Relaxed structures: In0.5Al0.4375Ga0.0625As/In0.5Al0.4375Ga0.0625As0.875Sb0.125 on InP(001)

Each layer is strained to the substrate's lattice, and an alloy is one quasirandom cell.

Bulk In0.5Al0.4375Ga0.0625As0.875Sb0.125, strained in its (001) plane (7 Al, 14 As, 1 Ga, 8 In and 2 Sb atoms), relaxed in r2SCAN+rVV10:
32
Lattice="8.3226 0 0 0 8.3226 0 0 0 11.9277" pbc="T T T"
In 4.21 0.03 0.708
Al 4.198 4.116 0.693
In 8.277 0.129 0.808
In 8.294 4.033 0.779
As 2.211 4.144 2.147
As 2.105 0.013 2.269
As 6.11 4.034 2.256
As 6.212 0.122 2.374
In 6.205 6.22 3.748
In 2.134 2.119 3.809
Al 6.193 2.101 3.775
In 2.118 6.202 3.781
As 8.197 2.177 5.192
As 4.296 2.07 5.314
As 8.303 6.16 5.299
As 4.181 6.264 5.414
Al 4.2 0.046 6.744
Al 4.283 4.133 6.663
Al 8.174 4.14 6.667
In 8.282 0.036 6.759
Sb 2.075 4.045 8.062
As 2.201 0.132 8.167
As 6.216 4.138 8.182
As 6.115 0.011 8.281
Al 6.207 2.098 9.644
Ga 6.132 6.209 9.576
In 2.212 6.298 9.635
Al 2.113 2.024 9.72
As 8.307 2.062 10.979
As 4.18 2.17 11.092
Sb 8.219 6.258 11.106
As 4.292 6.14 11.203

A superlattice of the two layers (20 Al, 46 As, 2 Ga, 26 In and 2 Sb atoms), relaxed in r2SCAN:
96
Lattice="8.3226 0 0 0 8.3226 0 0 0 35.4441" pbc="T T T"
In 0.013 0.003 0.691
Al 0.011 4.159 0.694
Al 4.161 4.173 0.72
Al 4.163 8.313 0.716
As 6.252 4.167 2.022
As 2.082 4.236 2.073
As 6.144 8.322 2.132
As 2.193 8.245 2.179
In 2.117 2.114 3.635
In 6.207 2.12 3.645
Al 2.113 6.208 3.571
In 6.215 6.208 3.65
As 0.13 6.239 5.011
As 4.031 6.127 5.119
As 0.003 2.076 5.15
As 4.159 2.186 5.263
Al 4.123 4.201 6.646
In 4.12 8.277 6.644
In 0.047 4.202 6.65
In 0.048 8.275 6.65
As 6.139 4.273 8.047
As 2.197 4.165 8.175
As 6.242 8.215 8.16
As 2.085 0.003 8.288
Al 2.113 2.115 9.574
In 6.203 2.115 9.565
Al 2.109 6.214 9.562
Ga 6.204 6.209 9.553
As 8.322 6.133 10.857
As 0.107 2.188 10.973
As 4.153 6.242 10.968
As 4.045 2.081 11.088
Al 0.032 4.2 12.366
Al 4.128 4.2 12.373
In 0.04 8.283 12.377
Al 4.126 8.285 12.383
As 6.241 4.172 13.643
As 2.081 4.297 13.772
As 6.135 8.321 13.76
As 2.195 8.2 13.896
In 2.114 2.125 15.262
In 6.199 2.124 15.266
Al 2.116 6.207 15.338
In 6.21 6.208 15.285
As 0.082 6.238 16.72
As 8.32 2.087 16.766
As 4.082 6.126 16.836
As 4.154 2.198 16.885
Al 4.157 4.168 18.329
In 8.316 4.17 18.323
In 0.005 8.318 18.305
In 4.141 8.319 18.304
As 6.13 4.096 19.803
As 2.182 4.171 19.769
As 6.236 0.082 19.864
As 2.072 8.315 19.884
Al 6.214 2.095 21.26
In 6.202 6.244 21.333
In 2.103 2.12 21.381
In 2.115 6.204 21.407
As 8.171 2.174 22.748
As 4.312 2.066 22.822
As 8.289 6.165 22.892
As 4.191 6.268 23.003
Al 4.289 4.115 24.207
Al 8.163 4.133 24.228
In 8.275 0.046 24.328
Al 4.204 0.063 24.292
Sb 2.077 4.034 25.609
As 2.205 0.134 25.716
As 6.21 4.13 25.734
As 6.108 0.015 25.835
Ga 6.13 6.207 27.116
Al 6.207 2.094 27.188
In 2.219 6.294 27.181
Al 2.114 2.016 27.27
As 8.301 2.053 28.516
As 4.187 2.164 28.628
Sb 8.214 6.263 28.648
As 4.303 6.141 28.751
Al 4.211 4.105 30.148
In 4.236 0.034 30.18
In 8.287 4.027 30.232
In 8.25 0.134 30.285
As 2.216 4.129 31.569
As 2.108 0.017 31.694
As 6.112 4.003 31.723
As 6.209 0.139 31.897
In 2.15 2.113 33.232
In 2.124 6.197 33.172
In 6.21 6.187 33.199
Al 6.187 2.125 33.318
As 8.26 2.197 34.664
As 0.014 6.127 34.701
As 4.235 2.089 34.829
As 4.159 6.238 34.82
